Relaxed surfaces of CaSrHo2Se2Sb2 (I4/mmm)

Miller indices refer to the conventional cell with roughly a = 6.1 Å, c = 12.4 Å. A slab's termination, or an adsorbate's site, needn't be the most stable one. Unless it was free, the lattice is the bulk crystal's, which may come from another functional.

A (001) slab (3 Ca, 6 Ho, 6 Sb, 6 Se and 3 Sr atoms), relaxed in r2SCAN with the first 8 atoms held:
24
Lattice="6.1229 0 0 0 6.1229 0 0 0 30.9431" pbc="T T F"
Sb 3.061 3.061 13.89
Sb 0 0 14.026
Ho 3.061 0 13.958
Ho 0 3.061 13.958
Ca 0 0 17.053
Se 3.061 0 17.053
Se 0 3.061 17.053
Sr 3.061 3.061 17.053
Sb 0 0 7.571
Sb 3.061 3.061 7.689
Ho 3.061 0 8.04
Ho 0 3.061 8.04
Sr 0 0 10.842
Ca 3.061 3.061 10.821
Se 3.061 0 10.908
Se 0 3.061 10.908
Sb 0 0 20.107
Ho 3.061 0 20.156
Ho 0 3.061 20.156
Sb 3.061 3.061 20.2
Se 3.061 0 23.174
Se 0 3.061 23.174
Ca 3.061 3.061 23.177
Sr 0 0 23.287

A (100) slab (4 Ca, 8 Ho, 8 Sb, 8 Se and 4 Sr atoms), relaxed in r2SCAN:
32
Lattice="6.1229 0 0 0 12.3802 0 0 0 24.5843" pbc="T T F"
Sr 3.061 0 7.605
Sb 3.061 3.176 7.591
Sb 3.061 9.204 7.591
Se 0 0 7.681
Se 0 6.19 7.698
Ho 0 3.161 7.87
Ca 3.061 6.19 7.901
Ho 0 9.219 7.87
Ca 0 0 10.679
Se 3.061 0 10.694
Ho 3.061 3.07 10.688
Ho 3.061 9.31 10.688
Sb 0 3.033 10.819
Sr 0 6.19 10.815
Se 3.061 6.19 10.843
Sb 0 9.347 10.819
Se 0 0 13.741
Sr 3.061 0 13.77
Sb 3.061 3.157 13.765
Sb 3.061 9.223 13.765
Ho 0 3.12 13.897
Se 0 6.19 13.89
Ca 3.061 6.19 13.906
Ho 0 9.26 13.897
Ca 0 0 16.683
Ho 3.061 3.029 16.715
Ho 3.061 9.351 16.715
Se 3.061 0 16.886
Se 3.061 6.19 16.904
Sb 0 3.014 16.994
Sr 0 6.19 16.979
Sb 0 9.366 16.994

A (301) slab (6 Ca, 12 Ho, 12 Sb, 12 Se and 6 Sr atoms), relaxed in r2SCAN with the first 20 atoms held:
48
Lattice="6.1229 0 0 -3.0614 18.8209 0 0 0 26.9793" pbc="T T F"
Sb 3.061 8.597 11.213
Ho 0 8.663 11.224
Se 0 11.717 11.728
Sr 3.061 11.717 11.728
Ho 0 14.771 12.231
Sb 3.061 14.838 12.242
Se 0 17.825 12.734
Ca 3.061 17.825 12.734
Sb 0 1.991 13.227
Ho 3.061 2.058 13.238
Sr 0 5.112 13.741
Se 3.061 5.112 13.741
Ho 3.061 8.166 14.245
Sb 0 8.232 14.256
Ca 0 11.219 14.748
Se 3.061 11.219 14.748
Sb 0 14.206 15.241
Ho 3.061 14.273 15.252
Sr 0 17.327 15.755
Se 3.061 17.327 15.755
Se 3.061 6.517 7.642
Sr 0 6.227 7.682
Sb 0 9.316 8.166
Ho 3.061 9.221 8.331
Se 3.061 12.326 8.661
Ca 0 12.229 8.848
Sb 0 15.229 9.121
Ho 3.061 15.131 9.321
Sr 0 18.308 9.698
Se 3.061 18.354 9.725
Sb 3.061 2.606 10.132
Ho 0 2.363 10.356
Ca 3.061 5.6 10.549
Se 0 5.581 10.632
Sb 3.061 1.668 16.331
Ho 0 1.786 16.469
Ca 3.061 4.718 16.63
Se 0 4.712 16.812
Ho 0 7.668 17.129
Sb 3.061 7.62 17.358
Se 0 10.741 17.762
Sr 3.061 10.732 17.789
Ho 0 13.683 18.119
Sb 3.061 13.836 18.369
Ca 3.061 16.864 18.62
Se 0 16.685 18.82
Ho 3.061 0.581 19.116
Sb 0 1.054 19.432

A (301) slab (12 Ca, 24 Ho, 24 Sb, 24 Se and 12 Sr atoms), relaxed in r2SCAN with the first 36 atoms held:
96
Lattice="6.1229 0 0 0 37.6418 0 0 0 27.4827" pbc="T T F"
Se 0 11.717 11.728
Sr 3.061 11.717 11.728
Sr 0 30.538 11.728
Se 3.061 30.538 11.728
Ho 0 14.771 12.231
Sb 3.061 14.838 12.242
Ho 3.061 33.592 12.231
Sb 0 33.659 12.242
Se 0 17.825 12.734
Ca 3.061 17.825 12.734
Ca 0 36.646 12.734
Se 3.061 36.646 12.734
Sb 0 1.991 13.227
Ho 3.061 2.058 13.238
Sb 3.061 20.812 13.227
Ho 0 20.879 13.238
Sr 0 5.112 13.741
Se 3.061 5.112 13.741
Se 0 23.933 13.741
Sr 3.061 23.933 13.741
Ho 3.061 8.166 14.245
Ho 0 26.986 14.245
Sb 0 8.232 14.256
Sb 3.061 27.053 14.256
Ca 0 11.219 14.748
Se 3.061 11.219 14.748
Se 0 30.04 14.748
Ca 3.061 30.04 14.748
Sb 0 14.206 15.241
Sb 3.061 33.027 15.241
Ho 3.061 14.273 15.252
Ho 0 33.094 15.252
Sr 0 17.327 15.755
Se 3.061 17.327 15.755
Se 0 36.148 15.755
Sr 3.061 36.148 15.755
Sr 0 6.233 7.666
Se 3.061 6.531 7.653
Sb 3.061 27.986 8.041
Sb 0 9.322 8.165
Ho 3.061 9.23 8.368
Ho 0 28.454 8.37
Se 3.061 12.327 8.666
Se 0 31.178 8.66
Ca 0 12.247 8.829
Ca 3.061 30.987 8.87
Sb 0 15.235 9.131
Sb 3.061 34.018 9.11
Ho 3.061 15.174 9.327
Ho 0 34.149 9.36
Sr 0 18.321 9.694
Se 3.061 18.358 9.735
Se 0 37.107 9.706
Sr 3.061 37.114 9.697
Sb 3.061 2.58 10.121
Sb 0 21.43 10.13
Ho 3.061 21.286 10.336
Ho 0 2.445 10.37
Ca 3.061 5.582 10.544
Se 0 5.472 10.589
Se 3.061 24.341 10.677
Ca 0 24.323 10.852
Ho 3.061 27.209 10.998
Ho 0 8.768 11.198
Sb 0 27.379 11.155
Sb 3.061 8.577 11.266
Sb 0 20.467 16.217
Sb 3.061 1.665 16.328
Ho 3.061 20.276 16.285
Ho 0 1.835 16.485
Ca 3.061 4.722 16.631
Se 0 4.703 16.806
Ca 0 23.463 16.939
Se 3.061 23.573 16.893
Ho 0 7.758 17.146
Ho 3.061 26.6 17.113
Sb 3.061 7.614 17.353
Sb 0 26.464 17.361
Se 0 10.687 17.747
Sr 3.061 10.723 17.789
Sr 0 29.572 17.786
Se 3.061 29.579 17.777
Ho 3.061 32.537 18.123
Ho 0 13.87 18.156
Sb 3.061 13.81 18.351
Sb 0 32.668 18.373
Ca 0 35.699 18.612
Ca 3.061 16.797 18.654
Se 0 16.717 18.817
Se 3.061 35.508 18.823
Ho 3.061 0.591 19.113
Ho 0 19.815 19.115
Sb 3.061 19.722 19.318
Sb 0 1.058 19.441
Se 0 22.513 19.83
Sr 3.061 22.811 19.817

A (101) slab (3 Ca, 6 Ho, 6 Sb, 6 Se and 3 Sr atoms), relaxed in r2SCAN with the first 8 atoms held:
24
Lattice="6.1229 0 0 -3.0614 6.9058 0 0 0 30.493" pbc="T T F"
Sr 0 2.834 13.188
Se 3.061 2.834 13.188
Ho 3.061 5.608 14.56
Sb 0 5.669 14.591
Se 0 1.477 15.933
Ca 3.061 1.477 15.933
Sb 3.061 4.19 17.275
Ho 0 4.251 17.305
Sr 0 5.561 7.722
Se 3.061 5.837 7.762
Sb 3.061 1.497 9.016
Ho 0 1.28 9.237
Ca 3.061 4.198 10.333
Se 0 4.167 10.375
Ho 3.061 0.125 11.817
Sb 3.061 6.868 11.848
Sr 0 0.139 18.625
Se 3.061 0.1 18.62
Sb 0 2.988 20.128
Ho 3.061 2.938 20.176
Ca 0 5.838 21.291
Se 3.061 5.627 21.4
Ho 0 1.21 22.499
Sb 3.061 1.548 22.916

A (105) slab (10 Ca, 20 Ho, 20 Sb, 20 Se and 10 Sr atoms), relaxed in r2SCAN:
80
Lattice="6.1229 0 0 0 33.023 0 0 0 26.8772" pbc="T T F"
Sr 0 2.152 7.64
Se 3.061 2.116 7.769
Sb 0 9.146 8.106
Sb 3.061 25.588 8.125
Ho 3.061 8.99 8.584
Ho 0 25.441 8.593
Se 3.061 15.99 8.884
Se 0 32.512 8.945
Ca 3.061 32.479 8.93
Ca 0 15.794 8.973
Sb 3.061 6.178 9.194
Sb 0 22.634 9.27
Ho 0 6.503 9.68
Ho 3.061 22.939 9.711
Sr 3.061 13.172 9.935
Sr 0 29.677 9.942
Se 3.061 29.775 10.126
Se 0 13.222 10.152
Ho 3.061 3.371 10.328
Sb 0 3.53 10.514
Sb 3.061 20.021 10.505
Ho 0 20.136 10.928
Ca 0 10.337 11.02
Se 0 26.819 11.038
Ca 3.061 26.869 10.99
Se 3.061 10.31 11.064
Ho 3.061 17.132 11.471
Sb 0 17.17 11.637
Ho 0 0.639 11.693
Sb 3.061 0.626 11.698
Se 0 7.493 12.292
Sr 3.061 7.455 12.262
Sr 0 23.981 12.289
Se 3.061 24.012 12.363
Ho 0 14.279 12.819
Ho 3.061 30.788 12.79
Sb 3.061 14.37 12.937
Sb 0 30.865 12.948
Se 3.061 4.611 13.354
Ca 0 4.655 13.419
Ca 3.061 21.139 13.459
Se 0 21.183 13.523
Sb 0 11.424 13.94
Sb 3.061 27.952 13.93
Ho 3.061 11.515 14.059
Ho 0 28.029 14.088
Se 0 1.782 14.515
Sr 3.061 1.813 14.589
Sr 0 18.339 14.615
Se 3.061 18.301 14.585
Sb 3.061 8.624 15.24
Sb 0 25.168 15.179
Ho 3.061 25.155 15.184
Ho 0 8.662 15.407
Se 0 15.484 15.813
Se 3.061 31.998 15.839
Ho 3.061 5.658 15.949
Ca 3.061 15.457 15.857
Ca 0 31.948 15.888
Sb 0 5.773 16.373
Sb 3.061 22.264 16.363
Ho 0 22.423 16.549
Se 3.061 12.572 16.725
Se 0 29.041 16.751
Sr 0 12.622 16.942
Sr 3.061 29.14 16.936
Ho 0 2.855 17.166
Ho 3.061 19.291 17.197
Sb 3.061 3.16 17.607
Sb 0 19.616 17.683
Ca 3.061 10 17.904
Ca 0 26.338 17.947
Se 3.061 26.305 17.932
Se 0 9.804 17.994
Ho 3.061 0.353 18.284
Ho 0 16.804 18.293
Sb 0 0.207 18.752
Sb 3.061 16.648 18.771
Se 0 23.678 19.109
Sr 3.061 23.642 19.237
